Relaxed structures from a DFT study of an adlayer of (CH3)3CN on Mo(111)

They can include metastable forms and reference structures, such as a clean host or a free molecule. Learned potentials proposed many of the starting structures, and made any amorphous part.

A slab (C24H54Mo108N6), relaxed in rev-vdW-DF2 with the first 54 atoms held:
192
Lattice="13.3588 0 0 -6.6794 11.5691 0 0 0 30" pbc="T T F"
Mo 0 2.571 6
Mo 4.453 2.571 6
Mo 8.906 2.571 6
Mo -2.226 6.427 6
Mo 2.227 6.427 6
Mo 6.679 6.427 6
Mo -4.453 10.284 6
Mo 0 10.284 6
Mo 4.453 10.284 6
Mo 2.227 1.286 6.909
Mo 6.679 1.286 6.909
Mo 11.132 1.286 6.909
Mo 0 5.142 6.909
Mo 4.453 5.142 6.909
Mo 8.906 5.142 6.909
Mo -2.226 8.998 6.909
Mo 2.226 8.998 6.909
Mo 6.679 8.998 6.909
Mo 0 0 7.818
Mo 4.453 0 7.818
Mo 8.906 0 7.818
Mo -2.227 3.856 7.818
Mo 2.226 3.856 7.818
Mo 6.679 3.856 7.818
Mo -4.453 7.713 7.818
Mo 0 7.713 7.818
Mo 4.453 7.713 7.818
Mo 0 2.571 8.727
Mo 4.453 2.571 8.727
Mo 8.906 2.571 8.727
Mo -2.226 6.427 8.727
Mo 2.227 6.427 8.727
Mo 6.679 6.427 8.727
Mo -4.453 10.284 8.727
Mo 0 10.284 8.727
Mo 4.453 10.284 8.727
Mo 2.227 1.286 9.636
Mo 6.679 1.286 9.636
Mo 11.132 1.286 9.636
Mo 0 5.142 9.636
Mo 4.453 5.142 9.636
Mo 8.906 5.142 9.636
Mo -2.226 8.998 9.636
Mo 2.226 8.998 9.636
Mo 6.679 8.998 9.636
Mo 0 0 10.545
Mo 4.453 0 10.545
Mo 8.906 0 10.545
Mo -2.227 3.856 10.545
Mo 2.226 3.856 10.545
Mo 6.679 3.856 10.545
Mo -4.453 7.713 10.545
Mo 0 7.713 10.545
Mo 4.453 7.713 10.545
Mo 2.226 6.421 11.445
Mo 4.471 10.287 11.44
Mo 0 2.583 11.48
Mo 4.46 2.578 11.465
Mo 8.895 2.582 11.473
Mo -2.246 6.421 11.479
Mo 6.688 6.417 11.476
Mo -4.444 10.287 11.494
Mo -0.015 10.28 11.451
Mo 6.687 1.287 12.326
Mo 2.223 8.986 12.301
Mo 2.23 1.281 12.41
Mo 11.118 1.318 12.371
Mo -0.016 5.121 12.397
Mo 8.879 5.138 12.396
Mo 4.489 5.152 12.374
Mo -2.241 9.01 12.419
Mo 6.716 8.993 12.388
Mo 0.013 0.037 13.248
Mo 2.208 11.522 13.242
Mo 4.491 0 13.324
Mo 2.248 3.896 13.283
Mo 0 7.697 13.267
Mo 4.455 7.681 13.278
Mo 8.907 7.683 13.318
Mo 6.661 3.874 13.371
Mo 11.083 3.865 13.353
Mo 4.451 2.61 14.141
Mo 4.486 10.285 14.076
Mo 8.888 2.599 14.226
Mo -2.265 6.424 14.224
Mo 2.285 6.426 14.157
Mo -0.002 10.292 14.203
Mo 6.688 6.396 14.32
Mo 0.007 2.625 14.388
Mo -4.435 10.308 14.497
Mo 6.76 1.221 14.992
Mo 10.952 1.206 15.013
Mo 2.316 1.387 14.999
Mo -0.007 5.206 15.009
Mo 2.179 8.935 14.951
Mo 6.622 9.016 14.98
Mo -2.046 8.963 15.112
Mo 8.846 5.087 15.248
Mo 4.46 5.191 15.241
Mo -0.041 0.125 15.647
Mo -4.436 7.91 15.742
Mo 2.245 3.92 15.814
Mo -0.006 7.648 15.781
Mo 4.407 8.037 15.817
Mo 2.416 11.32 15.81
Mo 4.543 0.16 15.929
Mo 6.495 3.572 15.913
Mo -2.208 3.859 15.941
N -1.013 2.094 16.321
N -3.413 9.887 16.426
N 3.135 9.493 16.787
N 5.999 1.574 16.908
N 3.645 4.715 17.032
N 9.749 4.76 17.047
H 8.802 1.282 17.298
H 0.847 10.755 17.38
H 2.735 0.664 17.549
H 1.042 3.301 17.644
H -5.804 10.312 17.577
H 0.945 0.855 17.746
H 7.91 6.464 17.721
H -3.852 7.378 17.732
C -0.768 2.168 17.813
H -0.392 4.341 17.769
H 1.769 7.333 17.824
H 8.132 2.762 17.884
H 4.194 7.185 17.883
C -3.679 10.089 17.92
H -0.815 10.676 17.857
C 6.749 1.099 18.127
C 8.153 1.685 18.11
H 4.246 2.42 18.126
C 0.055 3.405 18.143
H 5.189 8.696 18.117
H 7.957 8.711 18.113
H 0.873 8.858 18.113
C 0.141 11.143 18.138
H 12.741 0.036 18.176
H 10.59 2.945 18.226
H -1.695 6.224 18.187
H -2.128 8.544 18.183
C 3.045 9.05 18.202
H 4.294 0.237 18.313
C -0.006 0.948 18.297
H 10.765 1.188 18.349
H 5.995 4.209 18.274
C 8.856 6.649 18.263
C -5.137 9.764 18.254
C -3.453 11.555 18.277
C 9.662 5.372 18.394
C 4.273 8.153 18.433
C 1.74 8.26 18.429
C 3.865 4.515 18.472
H 5.566 5.905 18.544
C 11.261 2.144 18.557
H 2.569 2.785 18.606
C 3.621 3.035 18.781
C 5.309 4.879 18.832
C -2.713 9.246 18.799
H 1.854 5.215 18.944
C -2.307 5.722 18.956
H 2.469 11.012 19.008
H 8.669 1.54 19.07
H 4.203 10.651 19.084
H 0.429 10.751 19.125
H 0.235 3.495 19.227
H 7.889 4.342 19.171
H 8.632 7.104 19.24
C 3.197 10.217 19.186
H 2.831 0.234 19.276
H -1.782 4.822 19.297
H -2 9.885 19.337
H -5.361 10.035 19.3
H 0.249 1.031 19.368
C 2.868 5.292 19.358
C 6.182 1.516 19.51
C 8.927 4.535 19.464
H 3.111 6.347 19.464
H 4.417 7.871 19.489
H 1.582 7.974 19.483
H 11.422 2.234 19.645
H 6.129 2.602 19.622
H -3.26 8.674 19.56
H 5.195 1.096 19.728
H 9.419 3.584 19.688
H 3.842 2.816 19.837
H -2.405 6.393 19.823
H 5.513 4.746 19.909
H 3.08 9.866 20.226
H 6.871 1.136 20.281
H 2.862 4.852 20.369
H 8.904 5.123 20.396

A slab (C24H54Mo108N6), relaxed in rev-vdW-DF2 with the first 54 atoms held:
192
Lattice="13.3588 0 0 -6.6794 11.5691 0 0 0 30" pbc="T T F"
Mo 0 2.571 6
Mo 4.453 2.571 6
Mo 8.906 2.571 6
Mo -2.226 6.427 6
Mo 2.227 6.427 6
Mo 6.679 6.427 6
Mo -4.453 10.284 6
Mo 0 10.284 6
Mo 4.453 10.284 6
Mo 2.227 1.286 6.909
Mo 6.679 1.286 6.909
Mo 11.132 1.286 6.909
Mo 0 5.142 6.909
Mo 4.453 5.142 6.909
Mo 8.906 5.142 6.909
Mo -2.226 8.998 6.909
Mo 2.226 8.998 6.909
Mo 6.679 8.998 6.909
Mo 0 0 7.818
Mo 4.453 0 7.818
Mo 8.906 0 7.818
Mo -2.227 3.856 7.818
Mo 2.226 3.856 7.818
Mo 6.679 3.856 7.818
Mo -4.453 7.713 7.818
Mo 0 7.713 7.818
Mo 4.453 7.713 7.818
Mo 0 2.571 8.727
Mo 4.453 2.571 8.727
Mo 8.906 2.571 8.727
Mo -2.226 6.427 8.727
Mo 2.227 6.427 8.727
Mo 6.679 6.427 8.727
Mo -4.453 10.284 8.727
Mo 0 10.284 8.727
Mo 4.453 10.284 8.727
Mo 2.227 1.286 9.636
Mo 6.679 1.286 9.636
Mo 11.132 1.286 9.636
Mo 0 5.142 9.636
Mo 4.453 5.142 9.636
Mo 8.906 5.142 9.636
Mo -2.226 8.998 9.636
Mo 2.226 8.998 9.636
Mo 6.679 8.998 9.636
Mo 0 0 10.545
Mo 4.453 0 10.545
Mo 8.906 0 10.545
Mo -2.227 3.856 10.545
Mo 2.226 3.856 10.545
Mo 6.679 3.856 10.545
Mo -4.453 7.713 10.545
Mo 0 7.713 10.545
Mo 4.453 7.713 10.545
Mo -0.005 10.276 11.446
Mo 4.468 10.282 11.445
Mo -0.007 2.592 11.484
Mo 4.462 2.585 11.462
Mo 8.9 2.584 11.477
Mo -2.244 6.415 11.484
Mo 2.216 6.427 11.465
Mo 6.686 6.412 11.482
Mo -4.444 10.283 11.472
Mo 6.697 1.288 12.316
Mo 2.221 8.979 12.318
Mo 2.229 1.303 12.376
Mo 11.129 1.314 12.375
Mo -0.021 5.127 12.411
Mo 8.882 5.147 12.403
Mo 4.484 5.158 12.378
Mo -2.222 8.998 12.37
Mo 6.705 8.971 12.382
Mo 0.009 0.027 13.232
Mo 2.246 3.896 13.293
Mo -4.432 7.693 13.338
Mo -0.058 7.735 13.317
Mo 4.455 7.684 13.3
Mo -2.172 11.55 13.287
Mo 2.217 11.515 13.252
Mo 6.666 3.865 13.371
Mo 11.085 3.867 13.372
Mo 4.458 2.602 14.121
Mo 4.503 10.273 14.085
Mo 8.905 2.584 14.22
Mo -2.285 6.449 14.223
Mo 2.261 6.426 14.181
Mo -4.41 10.296 14.177
Mo -0.02 10.288 14.199
Mo 6.68 6.388 14.307
Mo 0.025 2.619 14.388
Mo 6.784 1.225 14.988
Mo 10.977 1.183 15.016
Mo 2.325 1.287 14.957
Mo -0.02 5.223 15.027
Mo 2.163 8.926 14.974
Mo 6.707 9.015 14.999
Mo 4.461 5.169 15.24
Mo 8.836 5.059 15.259
Mo -2.283 9.101 15.258
Mo 0.007 0.102 15.643
Mo 2.238 3.906 15.8
Mo -0.053 7.689 15.784
Mo 4.416 8.027 15.813
Mo 2.437 11.305 15.819
Mo 4.593 0.298 15.871
Mo 6.52 3.568 15.92
Mo -4.464 7.775 15.874
Mo -2.202 3.833 15.95
N -0.961 2.071 16.297
N 3.173 9.46 16.799
N 6.089 1.558 16.935
N 3.662 4.615 17.026
N -3.305 8.977 17.01
N 9.716 4.7 17.06
H -3.807 11.555 17.222
H 8.881 1.281 17.332
H 0.98 10.746 17.386
H 1.117 0.806 17.633
H 1.122 3.283 17.628
C -0.654 2.085 17.776
H -0.353 4.262 17.771
H 7.67 6.09 17.85
H 8.199 2.755 17.917
H 4.201 7.108 17.853
H 1.798 7.326 17.893
H 7.674 9.814 17.884
H 9.027 7.303 17.955
H -0.64 10.585 17.953
H -2.16 11.343 18.04
C 6.834 1.074 18.145
C 8.229 1.679 18.143
H 4.25 2.282 18.125
C 0.132 3.338 18.127
H -1.959 6.484 18.105
H 5.261 8.579 18.072
C -3.245 11.17 18.114
H 6.257 11.501 18.081
C 0.161 0.867 18.198
H 10.725 2.833 18.246
H 0.945 8.857 18.231
C 3.125 9.011 18.217
C 0.292 11.122 18.167
H 10.893 1.072 18.312
H 6.023 4.107 18.285
C -3.55 9.683 18.288
C 9.604 5.279 18.427
C 8.57 6.399 18.403
C 4.329 8.071 18.404
C 11.396 2.018 18.547
C 3.877 4.39 18.464
C 1.817 8.248 18.502
H 2.574 2.654 18.586
H 5.549 5.796 18.557
C -5.026 9.606 18.743
C 3.623 2.907 18.77
C 5.316 4.763 18.835
H 1.877 5.148 18.919
C -2.377 5.8 18.862
H 3.11 0.2 18.978
H -1.689 4.958 19.004
H 2.664 11.002 19.03
H 8.742 1.529 19.104
H -1.62 9.005 19.073
H 4.379 10.557 19.063
H 0.66 10.78 19.144
H 0.315 3.413 19.211
H 8.059 8.631 19.152
C 3.356 10.173 19.193
H 0.435 0.933 19.264
C 2.888 5.184 19.346
H 8.055 4.064 19.422
H 8.274 6.697 19.422
C -2.653 9.148 19.422
C 6.213 1.444 19.515
H 3.167 6.231 19.462
H 4.489 7.781 19.455
H -5.212 10.35 19.534
H 11.572 2.074 19.635
H 6.106 2.523 19.646
C 9.103 4.349 19.564
H 1.712 7.963 19.562
H 5.237 0.972 19.673
H 9.702 3.447 19.707
H 3.836 2.69 19.828
H -2.442 6.323 19.827
H -3.024 8.19 19.798
H 5.513 4.631 19.913
H 3.251 9.83 20.236
H 6.887 1.077 20.306
H -2.645 9.86 20.265
H 2.856 4.737 20.353
H 9.158 4.928 20.499

A slab (C28H63Mo108N7), relaxed in rev-vdW-DF2 with the first 54 atoms held:
206
Lattice="13.3588 0 0 -6.6794 11.5691 0 0 0 30" pbc="T T F"
Mo 0 2.571 6
Mo 4.453 2.571 6
Mo 8.906 2.571 6
Mo -2.226 6.427 6
Mo 2.227 6.427 6
Mo 6.679 6.427 6
Mo -4.453 10.284 6
Mo 0 10.284 6
Mo 4.453 10.284 6
Mo 2.227 1.286 6.909
Mo 6.679 1.286 6.909
Mo 11.132 1.286 6.909
Mo 0 5.142 6.909
Mo 4.453 5.142 6.909
Mo 8.906 5.142 6.909
Mo -2.226 8.998 6.909
Mo 2.226 8.998 6.909
Mo 6.679 8.998 6.909
Mo 0 0 7.818
Mo 4.453 0 7.818
Mo 8.906 0 7.818
Mo -2.227 3.856 7.818
Mo 2.226 3.856 7.818
Mo 6.679 3.856 7.818
Mo -4.453 7.713 7.818
Mo 0 7.713 7.818
Mo 4.453 7.713 7.818
Mo 0 2.571 8.727
Mo 4.453 2.571 8.727
Mo 8.906 2.571 8.727
Mo -2.226 6.427 8.727
Mo 2.227 6.427 8.727
Mo 6.679 6.427 8.727
Mo -4.453 10.284 8.727
Mo 0 10.284 8.727
Mo 4.453 10.284 8.727
Mo 2.227 1.286 9.636
Mo 6.679 1.286 9.636
Mo 11.132 1.286 9.636
Mo 0 5.142 9.636
Mo 4.453 5.142 9.636
Mo 8.906 5.142 9.636
Mo -2.226 8.998 9.636
Mo 2.226 8.998 9.636
Mo 6.679 8.998 9.636
Mo 0 0 10.545
Mo 4.453 0 10.545
Mo 8.906 0 10.545
Mo -2.227 3.856 10.545
Mo 2.226 3.856 10.545
Mo 6.679 3.856 10.545
Mo -4.453 7.713 10.545
Mo 0 7.713 10.545
Mo 4.453 7.713 10.545
Mo -4.452 10.297 11.442
Mo -0.012 2.567 11.492
Mo 4.458 2.581 11.478
Mo 8.912 2.58 11.495
Mo -2.233 6.413 11.472
Mo 2.208 6.416 11.459
Mo 6.687 6.415 11.465
Mo -0.008 10.28 11.453
Mo 4.459 10.288 11.456
Mo 2.233 1.297 12.348
Mo -2.223 8.988 12.332
Mo 6.671 8.998 12.297
Mo 6.698 1.311 12.409
Mo 11.13 1.285 12.434
Mo 0.004 5.136 12.373
Mo 4.444 5.146 12.363
Mo 8.9 5.117 12.425
Mo 2.224 8.981 12.352
Mo 4.443 0.013 13.253
Mo 2.232 3.851 13.309
Mo -0.033 7.69 13.304
Mo 4.427 7.683 13.252
Mo -4.44 7.756 13.268
Mo -6.649 11.555 13.326
Mo 2.231 11.556 13.251
Mo -2.224 3.851 13.37
Mo 6.684 3.872 13.357
Mo -4.424 10.311 14.091
Mo 0.022 10.292 14.142
Mo 0.007 2.563 14.2
Mo 4.439 2.614 14.207
Mo -2.243 6.441 14.194
Mo 2.211 6.37 14.245
Mo 6.667 6.435 14.172
Mo 4.438 10.283 14.19
Mo 8.909 2.46 14.377
Mo 6.601 8.929 14.924
Mo 6.665 1.214 15.013
Mo 2.199 8.965 14.972
Mo 11.191 1.145 15.091
Mo 8.889 5.338 15.063
Mo -2.241 8.999 15.096
Mo 2.229 1.273 15.151
Mo -0.023 5.153 15.16
Mo 4.494 5.178 15.176
Mo 4.321 7.727 15.746
Mo 2.222 3.94 15.803
Mo 0.021 7.77 15.76
Mo -4.573 7.985 15.829
Mo -2.201 11.54 15.774
Mo 6.755 3.901 15.938
Mo 11.032 3.897 15.886
Mo -6.456 11.28 15.984
Mo 2.283 11.31 16.02
N 8.89 3.574 16.285
N 7.417 9.359 16.86
N -2.087 9.886 16.897
N 1.518 0.863 16.982
N 5.304 4.734 17.039
N -0.945 4.859 16.966
H 0.764 3.472 17.337
H 5.561 7.242 17.367
H 4.942 9.022 17.387
H 7.711 6.746 17.453
H 7.714 1.301 17.596
H -0.858 1.964 17.627
H -1.733 7.479 17.566
H 10.169 1.493 17.715
H 6.621 2.728 17.715
H 2.548 3.036 17.736
H 2.756 5.205 17.665
H -2.929 6.244 17.669
H 0.783 6.811 17.749
H 5.926 0.424 17.809
C 8.802 3.188 17.758
N 2.365 10.989 17.798
C 5.508 8.215 17.922
H 4.134 0.653 17.982
C 7.596 2.3 18.037
H 4.269 2.606 18.016
H 10.954 3.095 18.013
C 1.489 3.007 18.056
C 6.953 8.688 18.114
C 1.157 1.541 18.229
C 10.061 2.472 18.201
C -2.046 6.628 18.194
H 0.277 9.88 18.236
H 12.732 0.317 18.254
H 7.712 4.954 18.284
C -0.969 5.553 18.276
H 3.634 6.563 18.303
C 7.883 7.487 18.272
H -4.43 7.838 18.259
C -1.844 10.189 18.309
C 5.028 0.132 18.384
C -0.346 1.374 18.397
C 4.756 4.692 18.426
H 2.592 8.549 18.377
H 9.46 5.136 18.456
C 3.458 5.492 18.467
C 8.629 4.446 18.59
C 0.374 6.207 18.589
H -3.949 10.164 18.623
H 1.117 5.444 18.804
H -0.65 8.449 18.761
C -0.584 9.532 18.824
H 4.723 10.476 18.753
C 4.525 3.239 18.874
H 4.979 8.029 18.864
H 1.43 3.576 18.992
H 7.485 2.175 19.127
H 7.763 6.946 19.221
H -2.314 6.996 19.196
C -3.054 9.821 19.153
C 2.62 10.579 19.175
H 10.039 2.32 19.294
H 5.432 2.829 19.331
H -3.117 8.74 19.311
C 2.437 9.047 19.348
H 5.156 0.496 19.417
H -0.701 1.668 19.398
H 2.962 5.375 19.443
H 5.906 6.327 19.392
C 7.031 9.473 19.438
H 6.635 10.485 19.359
H 10.913 0.413 19.549
C 1.853 1.045 19.509
H 2.939 1.142 19.46
H -0.648 3.764 19.524
C -1.268 4.666 19.511
H 0.299 6.856 19.473
C 4.073 10.902 19.52
H 3.735 3.185 19.635
H -2.317 4.371 19.582
C 5.608 5.295 19.571
H 1.606 0.007 19.726
H 8.556 4.19 19.661
H 1.443 8.777 19.71
H 6.493 4.695 19.793
H -5.305 9.524 19.816
H -0.435 9.788 19.884
H 0.711 11.422 19.91
H 3.165 8.651 20.075
H -3.004 10.3 20.145
H 6.435 8.945 20.2
C 1.761 11.356 20.203
H 8.824 0.81 20.326
H 1.498 1.659 20.354
H -1.037 5.247 20.418
H 4.983 5.287 20.48
H 4.348 10.484 20.501
H 1.821 10.859 21.185

A slab (C28H63Mo108N7), relaxed in rev-vdW-DF2 with the first 54 atoms held:
206
Lattice="13.3588 0 0 -6.6794 11.5691 0 0 0 30" pbc="T T F"
Mo 0 2.571 6
Mo 4.453 2.571 6
Mo 8.906 2.571 6
Mo -2.226 6.427 6
Mo 2.227 6.427 6
Mo 6.679 6.427 6
Mo -4.453 10.284 6
Mo 0 10.284 6
Mo 4.453 10.284 6
Mo 2.227 1.286 6.909
Mo 6.679 1.286 6.909
Mo 11.132 1.286 6.909
Mo 0 5.142 6.909
Mo 4.453 5.142 6.909
Mo 8.906 5.142 6.909
Mo -2.226 8.998 6.909
Mo 2.226 8.998 6.909
Mo 6.679 8.998 6.909
Mo 0 0 7.818
Mo 4.453 0 7.818
Mo 8.906 0 7.818
Mo -2.227 3.856 7.818
Mo 2.226 3.856 7.818
Mo 6.679 3.856 7.818
Mo -4.453 7.713 7.818
Mo 0 7.713 7.818
Mo 4.453 7.713 7.818
Mo 0 2.571 8.727
Mo 4.453 2.571 8.727
Mo 8.906 2.571 8.727
Mo -2.226 6.427 8.727
Mo 2.227 6.427 8.727
Mo 6.679 6.427 8.727
Mo -4.453 10.284 8.727
Mo 0 10.284 8.727
Mo 4.453 10.284 8.727
Mo 2.227 1.286 9.636
Mo 6.679 1.286 9.636
Mo 11.132 1.286 9.636
Mo 0 5.142 9.636
Mo 4.453 5.142 9.636
Mo 8.906 5.142 9.636
Mo -2.226 8.998 9.636
Mo 2.226 8.998 9.636
Mo 6.679 8.998 9.636
Mo 0 0 10.545
Mo 4.453 0 10.545
Mo 8.906 0 10.545
Mo -2.227 3.856 10.545
Mo 2.226 3.856 10.545
Mo 6.679 3.856 10.545
Mo -4.453 7.713 10.545
Mo 0 7.713 10.545
Mo 4.453 7.713 10.545
Mo -4.45 10.293 11.432
Mo -0.014 2.577 11.485
Mo 4.462 2.585 11.48
Mo 8.909 2.584 11.496
Mo -2.228 6.418 11.474
Mo 2.212 6.417 11.464
Mo 6.686 6.412 11.468
Mo -0.008 10.279 11.459
Mo 4.455 10.282 11.451
Mo 2.226 1.293 12.336
Mo -2.217 8.986 12.334
Mo 6.67 8.988 12.291
Mo 6.696 1.303 12.409
Mo 11.123 1.289 12.415
Mo 0.012 5.142 12.379
Mo 4.439 5.144 12.37
Mo 8.91 5.118 12.428
Mo 2.223 8.979 12.364
Mo 4.432 0.008 13.246
Mo 2.232 11.555 13.248
Mo 2.226 3.859 13.336
Mo -0.024 7.696 13.32
Mo 4.439 7.684 13.274
Mo -4.444 7.76 13.272
Mo -6.654 11.559 13.28
Mo -2.22 3.867 13.368
Mo 6.689 3.875 13.358
Mo -4.435 10.316 14.072
Mo -0.016 2.553 14.178
Mo 4.439 2.595 14.179
Mo -2.221 6.441 14.2
Mo 2.207 6.388 14.249
Mo 6.677 6.409 14.179
Mo 0.014 10.293 14.163
Mo 4.444 10.283 14.168
Mo 8.918 2.465 14.377
Mo 6.626 8.949 14.939
Mo 6.665 1.215 15.005
Mo 2.227 8.967 14.989
Mo 11.177 1.173 15.058
Mo 2.2 1.275 15.134
Mo 8.912 5.348 15.062
Mo -2.236 9.02 15.078
Mo -0.001 5.133 15.189
Mo 4.48 5.169 15.166
Mo 4.358 7.715 15.77
Mo 0.047 7.76 15.798
Mo -4.539 8.04 15.834
Mo 6.788 11.287 15.829
Mo -2.28 11.516 15.78
Mo 2.21 3.789 15.864
Mo 6.768 3.878 15.931
Mo 11.061 3.896 15.905
Mo 2.331 11.338 16.013
N 8.907 3.582 16.273
N 7.431 9.445 16.846
N 1.951 2.128 16.957
N 5.288 4.668 16.995
N -0.891 4.823 17.009
N -2.383 9.908 16.961
H 0.178 9.547 17.149
H -0.566 1.875 17.314
H 5.698 7.3 17.412
H -1.643 7.47 17.375
H 6.184 0.287 17.463
H 7.94 6.867 17.491
H -2.873 6.298 17.559
H 4.987 9.011 17.561
H 6.725 2.622 17.66
H -0.023 0.19 17.848
H 7.904 1.295 17.809
H 10.237 1.568 17.773
C 8.864 3.251 17.763
H 2.692 5.046 17.756
H 0.884 6.683 17.811
N 2.448 11.021 17.792
H 4.49 0.704 17.974
H 11.056 3.159 18.024
H 3.625 6.505 18.039
C 5.639 8.236 18.024
C -0.039 1.284 18.08
C 7.701 2.329 18.108
H 3.815 2.732 18.1
C -1.987 6.687 18.073
C 7.067 8.783 18.131
C 5.381 0.088 18.204
C 10.143 2.565 18.224
H 7.69 4.983 18.198
C -0.288 9.432 18.161
C -1.622 10.159 18.2
C 1.383 1.806 18.273
H 9.424 5.273 18.304
C -0.971 5.578 18.293
C 8.067 7.639 18.296
H -4.271 8.062 18.285
C 4.757 4.662 18.382
C 3.471 5.48 18.413
H 2.738 8.565 18.357
H -4.321 11.455 18.373
C 8.643 4.548 18.517
H -0.379 8.401 18.482
H 0.616 3.748 18.583
H 4.846 10.728 18.591
C 0.376 6.202 18.675
C 4.471 3.23 18.825
H 0.428 9.92 18.818
H 5.401 2.668 18.914
C 2.198 0.761 19.019
H -0.613 1.326 19.016
H -2.26 7.158 19.027
H 5.195 7.967 18.991
C 1.235 3.046 19.14
H 1.064 5.453 19.063
H 5.75 0.447 19.178
H 7.532 2.354 19.198
H 6.199 6.148 19.178
H 7.969 7.092 19.246
C 2.768 10.606 19.154
H 3.163 1.164 19.341
H 10.116 2.456 19.322
C 2.635 9.066 19.332
H 2.191 3.51 19.378
H 3.063 5.545 19.434
C 7.226 9.617 19.41
H 6.691 10.565 19.392
C 4.219 11.006 19.443
C 5.682 5.239 19.482
H 0.24 6.949 19.47
H -2.779 8.819 19.514
C -2.331 9.816 19.526
H 10.976 0.52 19.582
H 8.604 4.371 19.605
H -2.546 4.735 19.603
C -1.458 4.809 19.558
H -5.074 9.817 19.593
H -1.043 3.804 19.651
H 4.009 3.225 19.824
H 6.425 4.503 19.805
H 1.667 8.776 19.756
H -3.113 10.54 19.771
H 1.66 0.449 19.927
H 3.41 8.686 20.016
H 0.74 2.793 20.091
H 0.841 11.128 20.137
H 8.764 0.827 20.222
C 1.918 11.311 20.24
H 6.843 9.033 20.264
H -1.591 9.842 20.345
H -1.141 5.382 20.445
H 5.066 5.48 20.363
H 4.591 10.516 20.356
H 2.227 10.938 21.23
